Relaxed structures: R-3c LaCuO3(11-20) on Fm-3m TiN(100)

2 cells of LaCuO3(11-20) on 9 of TiN(100), with [1-102] along [011]; the film is strained by +0.8% and −3.7% in the plane and +1.6% along its normal. The learned potential PET-MAD placed the film on the substrate, for up to three pairs of terminations. DFT then relaxed up to 6 Å on each side of the interface, with the rest of the substrate held and the rest of the film rigid, and the same atoms of each slab alone.

The interface (20 Cu, 20 La, 54 N, 60 O and 54 Ti atoms), relaxed in r2SCAN+rVV10:
208
Lattice="-8.9787 0 0 -2.9929 -8.9787 0 0 0 40.32" pbc="T T F"
N -8.977 -5.986 7.129
N -5.984 -5.986 7.129
N -2.992 -5.986 7.129
N -8.977 -2.993 7.129
N -5.984 -2.993 7.129
N -2.992 -2.993 7.129
N -8.977 0 7.129
N -5.984 0 7.129
N -2.991 0 7.129
Ti -10.475 -7.485 7.311
Ti -7.482 -7.485 7.311
Ti -4.489 -7.485 7.311
Ti -7.482 -4.492 7.311
Ti -4.489 -4.492 7.311
Ti -1.496 -4.492 7.311
Ti -7.482 -1.499 7.311
Ti -4.489 -1.499 7.311
Ti -1.496 -1.499 7.311
N -10.475 -7.484 9.292
N -7.482 -7.484 9.292
N -4.49 -7.484 9.292
Ti -8.981 -5.988 9.312
Ti -5.988 -5.988 9.312
Ti -2.995 -5.988 9.312
N -7.482 -4.491 9.292
N -4.49 -4.491 9.292
N -1.497 -4.491 9.292
Ti -8.981 -2.995 9.312
Ti -5.988 -2.995 9.312
Ti -2.995 -2.995 9.312
N -7.483 -1.498 9.292
N -4.49 -1.498 9.292
N -1.497 -1.498 9.292
Ti -5.988 -0.002 9.312
Ti -2.995 -0.002 9.312
Ti -0.002 -0.002 9.312
Ti -10.478 -7.482 11.393
Ti -7.485 -7.482 11.393
Ti -4.492 -7.482 11.393
N -8.979 -5.987 11.422
N -5.986 -5.987 11.422
N -2.993 -5.987 11.422
Ti -7.485 -4.49 11.393
Ti -4.492 -4.49 11.393
Ti -1.499 -4.49 11.393
N -8.979 -2.994 11.422
N -5.986 -2.994 11.422
N -2.993 -2.994 11.422
Ti -7.485 -1.497 11.393
Ti -4.492 -1.497 11.393
Ti -1.499 -1.497 11.393
N -5.986 -0.001 11.422
N -2.993 -0.001 11.422
N -0.001 -0.001 11.422
Ti -8.991 -8.975 13.531
Ti -2.995 -8.976 13.537
N -10.475 -7.486 13.507
N -7.485 -7.483 13.515
N -4.497 -7.487 13.508
Ti -8.982 -5.986 13.539
Ti -5.988 -5.986 13.525
N -7.486 -4.49 13.517
N -4.497 -4.487 13.504
N -1.496 -4.485 13.508
Ti -8.989 -2.99 13.538
Ti -5.986 -2.997 13.534
Ti -2.996 -3 13.532
N -7.487 -1.497 13.514
N -4.493 -1.497 13.514
N -1.501 -1.498 13.515
Ti -2.991 -0.002 13.537
Ti -2.998 -5.988 13.584
Ti -10.441 -7.511 15.63
Ti -4.534 -7.503 15.633
N -5.992 -5.986 15.647
Ti -10.451 -4.461 15.633
Ti -4.529 -4.466 15.627
N -2.999 -8.974 15.663
Ti -7.479 -7.47 15.669
N -8.981 -5.984 15.672
N -2.998 -5.988 15.656
Ti -7.486 -4.506 15.666
N -8.978 -2.99 15.671
N -5.997 -2.988 15.659
N -3.003 -2.999 15.66
Ti -7.492 -1.505 15.661
Ti -4.495 -1.481 15.663
Ti -1.506 -1.506 15.652
N -5.987 -0.002 15.661
N -3.004 -0.007 15.666
Ti -3.006 -5.983 17.596
N -10.478 -7.457 17.724
N -7.479 -7.475 17.716
N -4.497 -7.464 17.743
N -7.478 -4.493 17.731
N -4.5 -4.517 17.709
N -1.521 -4.504 17.737
N -7.493 -1.466 17.709
N -4.506 -1.514 17.701
N -1.507 -1.517 17.708
Ti -2.988 -8.95 17.997
Ti -8.973 -5.975 17.986
Ti -9.009 -2.961 17.998
Ti -6.003 -2.983 17.966
Ti -3.005 -0.044 17.962
Ti -8.991 -8.953 18.07
Ti -3.015 -3.052 18.066
Ti -5.965 -6.002 18.156
O -6.002 -2.934 19.717
O -3.066 -0.203 19.703
O -8.934 -8.885 19.841
O -2.964 -8.809 19.771
O -8.851 -5.977 19.786
O -3.143 -3.228 19.844
O -9 -2.923 19.77
O -5.947 -6.008 19.917
Cu -4.073 -4.59 20.826
Cu -7.958 -7.383 20.907
Cu -1.324 -2.48 21.041
Cu -7.776 -0.579 21.025
La -7.434 -4.141 21.174
La -4.586 -1.562 21.22
La -4.721 -8.069 21.268
La -10.58 -6.069 21.469
O -3.917 -5.98 22.084
O -7.014 -8.381 22.238
O -9.926 -3.962 22.317
O -5.126 -3.699 22.341
O -11.159 -8.176 22.44
O -2.311 -1.681 22.397
O -6.866 -1.477 22.356
O -8.292 -6.214 22.466
O -4.578 -8.287 23.621
O -7.503 -3.899 23.557
Cu -9.05 -4.923 23.849
Cu -6.065 -2.729 23.798
Cu -3.071 -0.426 23.82
Cu -3.081 -7.207 23.882
La -9.045 -8.362 23.968
O -10.621 -6.008 24.004
La -3.07 -3.718 23.965
La -9.037 -1.572 23.95
O -4.59 -1.539 24
La -6.077 -6.054 24.057
O -11.383 -8.541 25.213
O -6.73 -8.113 25.164
O -5.387 -4.002 25.173
O -9.69 -3.591 25.152
O -3.94 -6.263 25.317
O -8.232 -5.903 25.32
O -6.918 -1.774 25.289
O -2.246 -1.45 25.305
O -9.056 -8.324 26.347
O -3.071 -3.835 26.347
La -4.569 -8.319 26.669
Cu -7.563 -7.199 26.661
La -10.554 -6.074 26.656
Cu -4.569 -4.954 26.661
La -7.562 -3.83 26.669
Cu -1.577 -2.709 26.661
La -4.569 -1.585 26.656
Cu -7.562 -0.465 26.661
O -6.065 -6.078 26.976
O -9.058 -1.588 26.976
O -6.905 -8.545 27.93
O -11.208 -8.096 27.93
O -9.898 -4.056 27.93
O -5.222 -3.607 27.93
O -8.414 -6.286 28.092
O -2.428 -1.797 28.092
O -3.688 -5.82 28.198
O -6.681 -1.33 28.198
O -4.62 -8.223 29.11
O -7.613 -3.734 29.11
Cu -3.083 -7.157 29.417
La -6.041 -6.078 29.439
Cu -9.057 -4.929 29.398
Cu -6.076 -2.668 29.417
La -9.034 -1.589 29.439
Cu -3.071 -0.44 29.398
La -9.042 -8.298 29.49
La -3.056 -3.809 29.49
O -10.541 -6.061 29.734
O -4.555 -1.572 29.734
O -11.396 -8.464 30.566
O -5.41 -3.975 30.566
O -8.136 -5.883 30.684
O -2.151 -1.394 30.684
O -6.708 -8.122 30.922
O -9.701 -3.633 30.922
O -3.947 -6.207 31.061
O -6.94 -1.717 31.061
O -8.997 -8.394 32.019
O -3.011 -3.905 32.019
Cu -7.582 -7.085 32.247
La -10.552 -6.173 32.175
Cu -1.596 -2.595 32.247
La -4.566 -1.683 32.175
La -4.561 -8.409 32.26
Cu -4.637 -4.921 32.255
La -7.554 -3.92 32.26
Cu -7.63 -0.432 32.255
O -5.945 -6.233 32.65
O -8.938 -1.743 32.65
O -11.458 -8.03 33.214
O -5.472 -3.54 33.214
O -8.566 -5.833 33.263
O -2.58 -1.344 33.263

The strained slab of R-3c LaCuO3(11-20) alone (20 Cu, 20 La and 60 O atoms), relaxed in r2SCAN+rVV10:
100
Lattice="-8.9787 0 0 -2.9929 -8.9787 0 0 0 26.88" pbc="T T F"
O -11.566 -8.049 6.818
O -5.58 -3.559 6.819
O -8.513 -5.766 6.868
O -2.528 -1.277 6.868
O -8.973 -8.457 7.541
O -2.987 -3.968 7.539
Cu -7.671 -7.123 7.82
La -10.586 -6.125 7.846
Cu -4.638 -4.814 7.822
Cu -1.685 -2.634 7.82
La -4.601 -1.635 7.847
Cu -7.631 -0.325 7.822
La -4.592 -8.39 7.908
La -7.585 -3.9 7.908
O -6.074 -6.08 8.032
O -9.068 -1.591 8.032
O -6.925 -8.363 9.028
O -9.919 -3.874 9.028
O -3.806 -5.903 9.144
O -6.799 -1.414 9.144
O -11.178 -8.111 9.413
O -5.192 -3.622 9.413
O -8.458 -6.191 9.529
O -2.472 -1.702 9.529
O -4.549 -8.362 10.381
O -7.542 -3.873 10.381
La -9.063 -8.32 10.634
La -6.075 -6.052 10.572
La -3.077 -3.83 10.635
La -9.068 -1.562 10.572
Cu -3.103 -7.172 10.698
Cu -9.091 -4.911 10.695
Cu -6.096 -2.683 10.698
Cu -3.105 -0.422 10.695
O -10.654 -5.943 10.961
O -4.668 -1.453 10.961
O -6.696 -8.063 11.902
O -9.689 -3.574 11.902
O -11.416 -8.491 12.032
O -5.43 -4.001 12.032
O -4 -6.283 12.103
O -6.993 -1.794 12.103
O -8.261 -5.9 12.212
O -2.275 -1.41 12.212
O -9.079 -8.318 13.124
O -3.093 -3.829 13.124
La -4.591 -8.313 13.446
Cu -7.585 -7.193 13.438
La -10.577 -6.068 13.433
Cu -4.592 -4.948 13.438
La -7.584 -3.824 13.446
Cu -1.6 -2.703 13.438
La -4.591 -1.579 13.433
Cu -7.585 -0.459 13.438
O -6.088 -6.072 13.754
O -9.081 -1.582 13.754
O -6.928 -8.539 14.707
O -11.23 -8.09 14.707
O -9.92 -4.05 14.707
O -5.244 -3.601 14.707
O -8.436 -6.28 14.869
O -2.45 -1.791 14.869
O -3.711 -5.814 14.976
O -6.704 -1.324 14.976
O -4.643 -8.217 15.888
O -7.636 -3.728 15.888
Cu -3.106 -7.151 16.194
La -6.064 -6.072 16.217
Cu -9.079 -4.923 16.176
Cu -6.098 -2.662 16.194
La -9.056 -1.583 16.217
Cu -3.094 -0.433 16.176
La -9.065 -8.292 16.267
La -3.079 -3.803 16.267
O -10.563 -6.055 16.512
O -4.577 -1.566 16.512
O -11.418 -8.458 17.343
O -5.433 -3.969 17.343
O -8.159 -5.877 17.462
O -2.173 -1.388 17.462
O -6.731 -8.116 17.699
O -9.724 -3.627 17.699
O -3.97 -6.201 17.838
O -6.962 -1.711 17.838
O -9.019 -8.388 18.796
O -3.033 -3.899 18.796
La -4.583 -8.403 19.038
Cu -7.605 -7.079 19.024
La -10.574 -6.167 18.953
Cu -4.659 -4.915 19.032
La -7.576 -3.914 19.038
Cu -1.619 -2.589 19.024
La -4.588 -1.677 18.953
Cu -7.652 -0.426 19.032
O -5.967 -6.226 19.427
O -8.96 -1.737 19.427
O -11.48 -8.024 19.991
O -8.588 -5.827 20.04
O -5.495 -3.534 19.991
O -2.602 -1.338 20.04

The interface (20 Cu, 20 La, 54 N, 60 O and 54 Ti atoms), relaxed in r2SCAN+rVV10:
208
Lattice="-8.9787 0 0 -2.9929 -8.9787 0 0 0 40.32" pbc="T T F"
N -8.977 -5.986 7.179
N -5.984 -5.986 7.179
N -2.992 -5.986 7.179
N -8.977 -2.993 7.179
N -5.984 -2.993 7.179
N -2.992 -2.993 7.179
N -8.977 0 7.179
N -5.984 0 7.179
N -2.991 0 7.179
Ti -10.475 -7.485 7.361
Ti -7.482 -7.485 7.361
Ti -4.489 -7.485 7.361
Ti -7.482 -4.492 7.361
Ti -4.489 -4.492 7.361
Ti -1.496 -4.492 7.361
Ti -7.482 -1.499 7.361
Ti -4.489 -1.499 7.361
Ti -1.496 -1.499 7.361
N -10.475 -7.484 9.342
N -7.482 -7.484 9.342
N -4.49 -7.484 9.342
N -7.482 -4.491 9.342
N -4.49 -4.491 9.342
N -1.497 -4.491 9.342
N -7.483 -1.498 9.342
N -4.49 -1.498 9.342
N -1.497 -1.498 9.342
Ti -8.981 -5.988 9.362
Ti -5.988 -5.988 9.362
Ti -2.995 -5.988 9.362
Ti -8.981 -2.995 9.362
Ti -5.988 -2.995 9.362
Ti -2.995 -2.995 9.362
Ti -5.988 -0.002 9.362
Ti -2.995 -0.002 9.362
Ti -0.002 -0.002 9.362
Ti -10.478 -7.482 11.442
Ti -7.485 -7.482 11.442
Ti -4.492 -7.482 11.442
Ti -7.485 -4.49 11.442
Ti -4.492 -4.49 11.442
Ti -1.499 -4.49 11.442
Ti -7.485 -1.497 11.442
Ti -4.492 -1.497 11.442
Ti -1.499 -1.497 11.442
N -8.979 -5.987 11.472
N -5.986 -5.987 11.472
N -2.993 -5.987 11.472
N -8.979 -2.994 11.472
N -5.986 -2.994 11.472
N -2.993 -2.994 11.472
N -5.986 -0.001 11.472
N -2.993 -0.001 11.472
N -0.001 -0.001 11.472
Ti -8.971 -8.974 13.583
Ti -2.994 -8.966 13.6
N -10.472 -7.477 13.566
N -7.48 -7.479 13.564
N -4.489 -7.477 13.568
Ti -8.982 -5.979 13.585
Ti -5.979 -5.989 13.583
Ti -2.988 -5.976 13.596
N -10.468 -4.485 13.553
N -7.479 -4.485 13.56
N -4.491 -4.49 13.556
Ti -8.978 -2.983 13.577
Ti -5.981 -2.986 13.585
Ti -2.989 -2.986 13.636
N -7.48 -1.489 13.565
N -4.491 -1.489 13.559
N -1.489 -1.486 13.559
Ti -2.993 -0.003 13.597
N -11.96 -8.957 15.736
N -8.976 -8.965 15.714
N -5.984 -8.973 15.727
Ti -10.466 -7.497 15.712
Ti -7.472 -7.455 15.716
Ti -4.486 -7.47 15.701
N -8.971 -5.978 15.703
N -5.986 -5.982 15.714
N -2.982 -5.971 15.731
Ti -10.427 -4.493 15.673
Ti -7.472 -4.47 15.708
Ti -4.521 -4.517 15.678
N -8.97 -2.978 15.699
N -5.979 -2.984 15.706
N -2.987 -2.979 15.715
Ti -7.482 -1.492 15.717
Ti -1.454 -1.455 15.684
Ti -4.524 -1.45 15.682
N -7.477 -4.481 17.745
N -4.466 -4.487 17.747
N -1.479 -4.431 17.742
Ti -2.962 -2.983 17.668
N -10.46 -7.453 17.783
N -7.485 -7.48 17.756
N -4.476 -7.454 17.806
N -7.463 -1.476 17.76
N -4.49 -1.509 17.802
N -1.496 -1.484 17.796
Ti -2.979 -8.924 18.026
Ti -8.968 -5.951 18.004
Ti -2.987 -5.91 18.02
Ti -5.963 -3.021 18.012
Ti -3.01 -0.012 18.027
Ti -5.973 -6.015 18.128
Ti -8.973 -2.937 18.136
Ti -8.98 -8.975 18.175
O -8.977 -5.896 19.745
O -5.965 -3.193 19.749
O -11.795 -8.891 19.819
O -3.199 -0.018 19.81
O -6.055 -6.099 19.894
O -2.854 -5.609 19.853
O -8.855 -2.842 19.877
O -6.004 -0.007 19.949
Cu -2.264 -3.987 20.756
Cu -7.13 -7.696 20.935
Cu -7.865 -1.366 20.922
Cu -4.367 -5.484 21.064
La -10.412 -7.108 21.228
La -7.571 -4.533 21.237
La -4.655 -1.897 21.184
La -1.511 -0.184 21.482
O -2.399 -2.361 21.58
O -8.099 -6.735 22.24
O -6.955 -2.408 22.243
O -3.888 -6.977 22.314
O -5.323 -4.76 22.509
O -9.878 -4.483 22.45
O -8.138 -0.205 22.498
O -6.775 -8.915 22.57
O -4.574 -2.261 23.538
O -10.51 -6.833 23.621
Cu -9.057 -5.685 23.805
Cu -6.024 -3.418 23.805
Cu -3.031 -7.946 23.863
La -3.053 -4.615 23.923
Cu -3.078 -1.233 23.868
La -6.058 -6.749 23.953
O -7.549 -4.538 24.002
La -8.992 -2.408 23.997
O -1.487 -0.258 24.008
La -6.034 -0.051 24.085
O -2.399 -2.565 25.026
O -8.351 -6.937 25.117
O -3.74 -6.625 25.141
O -6.723 -2.14 25.125
O -11.178 -8.844 25.387
O -9.87 -4.715 25.378
O -5.203 -4.382 25.368
O -3.888 -0.226 25.453
O -6.042 -6.804 26.355
O -9.035 -2.315 26.355
Cu -7.541 -7.923 26.669
La -10.533 -6.799 26.677
Cu -4.549 -5.679 26.669
La -7.54 -4.554 26.664
Cu -1.555 -3.434 26.669
La -4.547 -2.309 26.677
Cu -7.541 -1.189 26.669
La -1.554 -0.065 26.664
O -3.051 -4.558 26.985
O -6.044 -0.068 26.985
O -3.891 -7.025 27.938
O -8.193 -6.576 27.938
O -6.884 -2.536 27.938
O -2.208 -2.087 27.938
O -6.694 -8.827 28.225
O -5.396 -4.782 28.231
O -9.687 -4.337 28.225
O -8.389 -0.293 28.231
O -10.53 -6.808 29.135
O -4.544 -2.319 29.135
Cu -3.042 -7.938 29.442
Cu -9.049 -5.668 29.442
La -3.053 -4.559 29.449
Cu -6.035 -3.449 29.442
Cu -3.063 -1.179 29.442
La -6.046 -0.07 29.449
La -6.046 -6.803 29.507
La -9.039 -2.314 29.507
O -7.544 -4.553 29.78
O -1.559 -0.063 29.78
O -8.382 -6.981 30.572
O -3.698 -6.62 30.572
O -2.397 -2.492 30.572
O -6.69 -2.13 30.572
O -11.149 -8.912 31.152
O -9.925 -4.702 31.152
O -5.163 -4.423 31.152
O -3.939 -0.213 31.152
O -6.042 -6.812 31.999
O -9.035 -2.323 31.999
La -7.545 -4.564 32.207
La -1.559 -0.075 32.207
Cu -7.646 -7.848 32.285
La -10.537 -6.807 32.315
Cu -4.446 -5.769 32.284
Cu -1.66 -3.359 32.285
La -4.551 -2.318 32.315
Cu -7.439 -1.28 32.284
O -3.054 -4.564 32.739
O -6.046 -0.075 32.739
O -3.662 -7.17 33.256
O -8.431 -6.45 33.258
O -6.655 -2.68 33.256
O -2.445 -1.96 33.258

The strained slab of R-3c LaCuO3(11-20) alone (20 Cu, 20 La and 60 O atoms), relaxed in r2SCAN+rVV10:
100
Lattice="-8.9787 0 0 -2.9929 -8.9787 0 0 0 26.88" pbc="T T F"
O -11.359 -8.652 6.833
O -9.617 -4.841 6.832
O -5.373 -4.163 6.833
O -3.632 -0.351 6.832
O -5.996 -6.748 7.347
O -8.989 -2.259 7.347
Cu -7.395 -7.948 7.797
Cu -4.602 -5.544 7.799
La -7.495 -4.5 7.765
Cu -1.409 -3.459 7.797
Cu -7.595 -1.054 7.799
La -1.509 -0.011 7.765
La -10.487 -6.747 7.897
La -4.502 -2.257 7.897
O -3.005 -4.501 8.087
O -5.998 -0.011 8.087
O -3.885 -6.881 8.933
O -8.111 -6.61 8.932
O -6.878 -2.392 8.933
O -2.125 -2.121 8.932
O -6.664 -8.824 9.539
O -5.33 -4.666 9.539
O -9.657 -4.334 9.539
O -8.323 -0.177 9.539
O -10.487 -6.744 10.341
O -4.501 -2.255 10.341
La -5.998 -6.745 10.643
La -3.005 -4.5 10.587
La -8.991 -2.256 10.643
La -5.998 -0.011 10.587
Cu -3.014 -7.858 10.671
Cu -8.98 -5.631 10.67
Cu -6.007 -3.368 10.671
Cu -2.995 -1.142 10.67
O -7.493 -4.501 10.96
O -1.508 -0.011 10.96
O -8.332 -6.965 11.863
O -3.664 -6.524 11.863
O -2.346 -2.475 11.863
O -6.657 -2.034 11.863
O -11.155 -8.777 12.24
O -9.82 -4.708 12.238
O -5.169 -4.288 12.24
O -3.834 -0.219 12.238
O -5.996 -6.747 13.117
O -8.989 -2.258 13.117
Cu -7.495 -7.866 13.431
La -10.486 -6.742 13.438
Cu -4.502 -5.622 13.43
La -7.494 -4.497 13.425
Cu -1.509 -3.377 13.431
La -4.501 -2.252 13.438
Cu -7.495 -1.132 13.43
La -1.508 -0.008 13.425
O -3.004 -4.5 13.746
O -5.997 -0.011 13.746
O -3.844 -6.968 14.699
O -8.147 -6.519 14.7
O -6.837 -2.478 14.699
O -2.161 -2.03 14.7
O -6.647 -8.77 14.987
O -5.349 -4.725 14.992
O -9.64 -4.28 14.987
O -8.342 -0.236 14.992
O -10.484 -6.751 15.896
O -4.498 -2.262 15.896
Cu -2.996 -7.881 16.204
Cu -9.002 -5.611 16.204
La -3.006 -4.502 16.21
Cu -5.988 -3.392 16.204
Cu -3.017 -1.122 16.204
La -5.999 -0.013 16.21
La -5.999 -6.746 16.268
La -8.992 -2.257 16.268
O -7.498 -4.495 16.541
O -1.512 -0.006 16.541
O -8.336 -6.924 17.334
O -3.651 -6.563 17.334
O -2.35 -2.435 17.334
O -6.644 -2.073 17.334
O -11.102 -8.855 17.914
O -9.878 -4.645 17.913
O -5.117 -4.366 17.914
O -3.892 -0.156 17.913
O -5.995 -6.755 18.761
O -8.988 -2.266 18.761
Cu -7.599 -7.791 19.046
Cu -4.4 -5.712 19.045
La -7.498 -4.507 18.968
Cu -1.614 -3.302 19.046
Cu -7.393 -1.222 19.045
La -1.513 -0.018 18.968
La -10.491 -6.75 19.076
La -4.505 -2.26 19.076
O -3.007 -4.507 19.501
O -6 -0.017 19.501
O -3.615 -7.112 20.017
O -8.384 -6.392 20.019
O -6.608 -2.623 20.017
O -2.398 -1.903 20.019
